Relaxed surfaces of TeSbHfTa7O25 (Amm2)

Miller indices refer to the conventional cell with roughly a = 3.8 Å, b = 3.8 Å, c = 65.0 Å. A slab's termination, or an adsorbate's site, needn't be the most stable one. Unless it was free, the lattice is the bulk crystal's, which may come from another functional.

A (001) slab (1 Hf, 25 O, 1 Sb, 7 Ta and 1 Te atoms), relaxed in r2SCAN with the first 27 atoms held:
35
Lattice="3.8296 0 0 0 3.8542 0 0 0 45.8848" pbc="T T F"
Ta 0 0 11.833
O 0 1.927 11.854
O 1.915 0 12.336
O 0 0 14.026
O 1.915 1.927 14.486
Ta 1.915 0 14.56
O 1.915 0 16.447
Ta 1.915 0 18.36
O 1.915 1.927 18.371
O 0 0 18.87
O 1.915 0 20.54
O 0 1.927 20.994
Ta 0 0 21.077
O 0 0 22.954
Te 0 0 24.848
O 1.915 0 24.761
O 0 1.927 24.836
O 0 0 26.714
Sb 0 0 28.617
O 1.915 0 28.706
O 0 1.927 29.135
O 0 0 30.694
Hf 0 1.927 31.327
O 1.915 1.927 31.918
O 0 1.927 33.538
O 1.915 0 34.001
Ta 1.915 1.927 34.075
O 1.915 0 7.674
O 0 1.927 7.676
Ta 0 0 8.054
O 0 0 9.919
O 1.915 1.927 35.979
Ta 1.915 1.927 37.857
O 1.915 0 38.222
O 0 1.927 38.227

A (001) slab (1 Hf, 25 O, 1 Sb, 7 Ta and 1 Te atoms), relaxed in r2SCAN with the first 27 atoms held:
35
Lattice="3.8296 0 0 0 3.8542 0 0 0 45.8852" pbc="T T F"
Ta 1.915 0 11.834
O 1.915 1.927 11.845
O 0 0 12.345
O 1.915 0 14.014
O 0 1.927 14.468
Ta 0 0 14.551
O 0 0 16.428
O 1.915 0 18.235
Te 0 0 18.322
O 0 1.927 18.31
O 0 0 20.188
Sb 0 0 22.091
O 1.915 0 22.18
O 0 1.927 22.609
O 0 0 24.168
Hf 0 1.927 24.801
O 1.915 1.927 25.392
O 0 1.927 27.012
O 1.915 0 27.476
Ta 1.915 1.927 27.549
O 1.915 1.927 29.443
O 1.915 0 31.374
Ta 1.915 1.927 31.355
O 0 1.927 31.859
O 1.915 1.927 33.549
O 0 0 34.008
Ta 0 1.927 34.082
O 0 0 7.671
O 1.915 1.927 7.672
Ta 1.915 0 8.053
O 1.915 0 9.915
O 0 1.927 35.98
Ta 0 1.927 37.858
O 0 0 38.224
O 1.915 1.927 38.227

A (104) slab (3 Hf, 75 O, 3 Sb, 21 Ta and 3 Te atoms), relaxed in r2SCAN with the first 37 atoms held:
105
Lattice="3.8542 0 0 -1.9271 33.463 0 0 0 27.0868" pbc="T T F"
O 0 24.99 11.373
O 0 6.681 11.744
O 0 13.48 12.112
O 1.927 30.131 12.131
Ta 0 4.533 12.249
O 1.927 4.614 12.23
O 0 20.271 12.482
Ta 0 11.316 12.621
O 1.927 11.387 12.604
O 0 2.706 12.678
O 0 27.005 12.866
Ta 0 18.107 12.991
O 1.927 18.179 12.974
Te 0 0.862 13.112
O 1.927 0.874 13.109
O 0 9.479 13.053
O 1.927 24.976 13.343
O 0 16.27 13.423
Ta 0 24.905 13.36
Ta 0 7.616 13.491
O 1.927 7.605 13.493
O 1.927 32.509 13.539
O 0 23.062 13.793
Ta 0 14.408 13.861
O 1.927 14.388 13.866
O 0 5.494 13.99
Sb 1.927 30.656 13.975
O 0 30.152 14.093
Ta 0 21.2 14.231
O 1.927 21.182 14.235
O 0 12.274 14.363
O 1.927 28.634 14.45
Hf 0 28.018 14.595
O 0 19.064 14.733
O 0 1.385 14.956
O 0 25.866 15.101
O 0 7.558 15.472
O 1.927 33.441 7.586
O 1.927 3.799 8.055
O 0 5.861 8.104
O 1.927 10.617 8.39
Ta 0 3.947 8.542
O 0 12.649 8.524
O 1.927 17.407 8.749
Ta 0 10.705 8.874
O 0 19.44 8.857
O 0 26.111 9.145
O 0 8.767 9.19
Ta 0 17.516 9.227
O 1.927 24.118 9.197
O 0 2.157 9.279
O 1.927 31.514 9.333
Te 0 0.26 9.36
O 1.927 0.127 9.622
O 0 15.574 9.571
Ta 0 24.245 9.634
Ta 0 6.936 9.682
O 1.927 6.866 9.853
Ta 0 13.757 10.066
O 0 22.341 10.064
O 0 29.305 10.109
O 1.927 13.645 10.239
O 0 4.63 10.268
Sb 1.927 29.935 10.294
Ta 0 20.485 10.46
O 0 11.196 10.644
O 1.927 20.382 10.584
O 1.927 27.88 10.565
Hf 0 27.188 10.789
O 0 18.05 10.991
O 0 0.183 11.308
O 0 14.554 15.845
O 1.927 5.423 15.906
O 1.927 30.761 15.901
Ta 0 5.296 16.039
O 1.927 12.14 16.246
O 0 21.404 16.193
Ta 0 11.982 16.39
O 0 3.497 16.52
O 1.927 18.903 16.602
O 0 27.904 16.584
Te 0 1.534 16.813
O 0 10.164 16.809
Ta 0 18.77 16.801
O 1.927 33.102 16.861
O 1.927 25.741 17.007
Ta 0 8.206 17.218
Ta 0 25.661 17.217
O 1.927 1.668 17.257
O 0 16.981 17.331
Ta 0 15 17.622
O 0 6.342 17.674
O 1.927 8.37 17.669
O 0 23.821 17.686
O 0 30.749 17.806
Sb 1.927 31.343 17.763
O 0 13.085 17.965
Ta 0 21.867 17.967
O 1.927 15.119 18.098
O 0 19.922 18.31
O 1.927 21.954 18.448
Hf 0 28.626 18.351
O 1.927 29.262 18.55
O 0 26.682 18.827
O 1.927 32.064 19.482

A (106) slab (3 Hf, 75 O, 3 Sb, 21 Ta and 3 Te atoms), relaxed in r2SCAN with the first 38 atoms held:
105
Lattice="3.8542 0 0 -1.9271 34.5413 0 0 0 25.6618" pbc="T T F"
O 0 2.138 10.939
O 0 24.676 11.112
O 1.927 30.22 11.187
O 0 17.94 11.457
O 0 11.148 11.822
Ta 0 22.641 11.829
O 1.927 22.711 11.805
Sb 1.927 28.425 11.82
O 0 27.937 11.992
O 0 4.349 12.189
Ta 0 15.843 12.196
O 1.927 15.913 12.172
O 1.927 32.699 12.343
O 1.927 9.121 12.537
O 0 20.856 12.459
O 1.927 26.467 12.51
Ta 0 9.052 12.561
Hf 0 25.87 12.721
O 0 14.063 12.824
Ta 0 2.269 12.923
O 1.927 2.347 12.896
O 1.927 19.034 13.101
Ta 0 19.052 13.095
O 0 7.272 13.189
O 0 0.498 13.548
O 1.927 12.24 13.467
Ta 0 12.26 13.46
O 0 23.785 13.456
O 1.927 28.978 13.655
Ta 0 5.467 13.825
O 1.927 5.457 13.829
O 0 16.983 13.825
O 0 10.192 14.189
O 0 33.265 14.174
Te 1.927 33.254 14.177
O 0 3.412 14.55
O 0 25.949 14.723
O 1.927 31.494 14.798
O 1.927 28.015 6.684
O 0 23.279 7.463
O 1.927 21.294 7.724
O 0 16.649 7.929
O 1.927 14.626 8.074
Ta 0 21.511 8.131
O 0 9.883 8.333
Sb 1.927 27.129 8.257
O 1.927 7.863 8.446
O 0 26.531 8.401
Ta 0 14.809 8.522
O 0 3.093 8.643
O 0 19.635 8.788
O 1.927 25.114 8.771
O 1.927 31.527 8.813
O 1.927 1.077 8.856
Ta 0 7.997 8.909
Hf 0 24.518 9.033
O 0 12.888 9.056
Ta 0 1.192 9.323
O 0 6.094 9.389
Ta 0 17.883 9.413
O 1.927 17.733 9.564
Ta 0 11.156 9.746
O 0 22.376 9.81
O 1.927 11.029 9.947
O 1.927 27.79 10.008
O 1.927 33.976 10.029
Ta 0 4.322 10.073
O 0 15.509 10.229
O 1.927 4.281 10.292
O 0 8.68 10.618
Te 1.927 32.06 10.551
O 0 32.134 10.657
O 0 19.449 15.034
O 0 12.578 15.435
O 1.927 23.874 15.385
Sb 1.927 29.612 15.474
Ta 0 23.84 15.587
O 0 28.999 15.571
O 1.927 17.038 15.706
O 0 5.723 15.836
Ta 0 16.946 15.905
O 1.927 34.041 15.943
O 1.927 10.284 16.087
Ta 0 10.188 16.24
O 0 22.043 16.247
Hf 0 26.923 16.366
O 1.927 3.548 16.469
O 1.927 27.574 16.459
Ta 0 3.526 16.61
O 0 15.197 16.605
Ta 0 20.141 16.733
O 0 8.41 16.884
Ta 0 13.291 17.13
O 0 25.046 17.074
O 1.927 20.267 17.207
O 1.927 30.35 17.196
O 0 18.233 17.296
O 0 1.777 17.394
Ta 0 6.552 17.497
O 1.927 13.447 17.593
O 0 11.416 17.706
Te 1.927 34.466 17.741
O 1.927 6.719 17.956
O 0 4.698 18.118
O 0 34.348 18.104

A (102) slab (3 Hf, 75 O, 3 Sb, 21 Ta and 3 Te atoms), relaxed in r2SCAN with the first 37 atoms held:
105
Lattice="3.8542 0 0 -1.9271 32.799 0 0 0 26.2229" pbc="T T F"
O 0 10.733 11.116
O 0 25.539 11.303
O 1.927 23.47 11.547
Ta 0 23.397 11.555
O 0 5.922 11.682
O 0 21.516 11.776
Ta 0 3.731 11.939
O 1.927 3.813 11.93
Ta 0 19.617 12
O 1.927 19.598 12.002
O 0 1.866 12.159
O 0 17.438 12.256
O 1.927 -0.003 12.378
Te 1.927 32.784 12.38
O 1.927 30.931 12.598
O 0 12.635 12.821
Sb 1.927 29.041 12.82
O 0 28.526 12.88
Ta 0 10.427 13.08
O 1.927 10.5 13.072
Hf 0 26.35 13.136
O 1.927 26.978 13.062
O 0 8.553 13.3
O 0 24.154 13.394
O 1.927 6.642 13.525
Ta 0 6.652 13.524
O 0 4.488 13.778
O 0 19.34 13.96
Ta 0 17.132 14.22
O 1.927 17.206 14.211
O 0 0.295 14.271
O 0 15.258 14.44
O 1.927 13.338 14.666
Ta 0 13.358 14.663
O 1.927 29.176 14.732
O 0 11.181 14.92
O 0 25.986 15.107
O 1.927 22.928 7.263
O 0 24.93 7.457
O 1.927 3.561 7.627
O 1.927 19.092 7.713
Ta 0 22.988 7.74
O 0 5.575 7.982
O 0 21.082 8.023
Ta 0 3.653 8.135
Ta 0 19.105 8.22
O 1.927 30.205 8.212
O 0 32.41 8.269
O 0 1.683 8.372
O 0 17.178 8.442
Te 1.927 32.597 8.579
O 1.927 10.157 8.83
O 0 27.984 8.855
O 0 12.17 9.072
O 1.927 26.527 9.126
Sb 1.927 28.582 9.074
Hf 0 25.809 9.205
Ta 0 10.261 9.308
O 0 8.296 9.545
O 0 23.587 9.537
Ta 0 6.429 9.72
O 1.927 6.279 9.809
O 0 3.958 9.95
O 0 19.082 10.074
Ta 0 16.734 10.324
O 1.927 16.901 10.391
O 0 14.87 10.537
O 1.927 32.494 10.459
Ta 0 12.996 10.825
O 1.927 12.914 10.911
O 1.927 28.805 10.914
O 1.927 23.868 15.305
O 0 6.606 15.511
Ta 0 23.829 15.513
O 1.927 4.36 15.683
Ta 0 4.134 15.811
O 1.927 19.887 15.799
O 0 21.936 15.815
O 0 2.312 15.93
Ta 0 20.059 15.943
O 1.927 0.455 16.065
O 0 17.644 16.132
Te 0 0.371 16.199
O 1.927 31.286 16.167
O 0 13.313 16.635
O 0 28.783 16.59
Sb 1.927 29.418 16.651
O 1.927 10.949 16.801
Hf 0 26.625 16.935
Ta 0 10.774 16.979
O 1.927 27.199 17.148
O 0 24.643 17.227
Ta 0 6.927 17.339
O 0 8.937 17.262
O 0 5.022 17.534
O 1.927 7.027 17.8
O 0 19.556 17.771
O 0 0.57 18.005
Ta 0 17.58 17.992
O 0 15.658 18.261
Ta 0 13.693 18.438
O 1.927 17.65 18.474
O 1.927 29.672 18.504
O 0 11.73 18.632
O 1.927 13.754 18.932
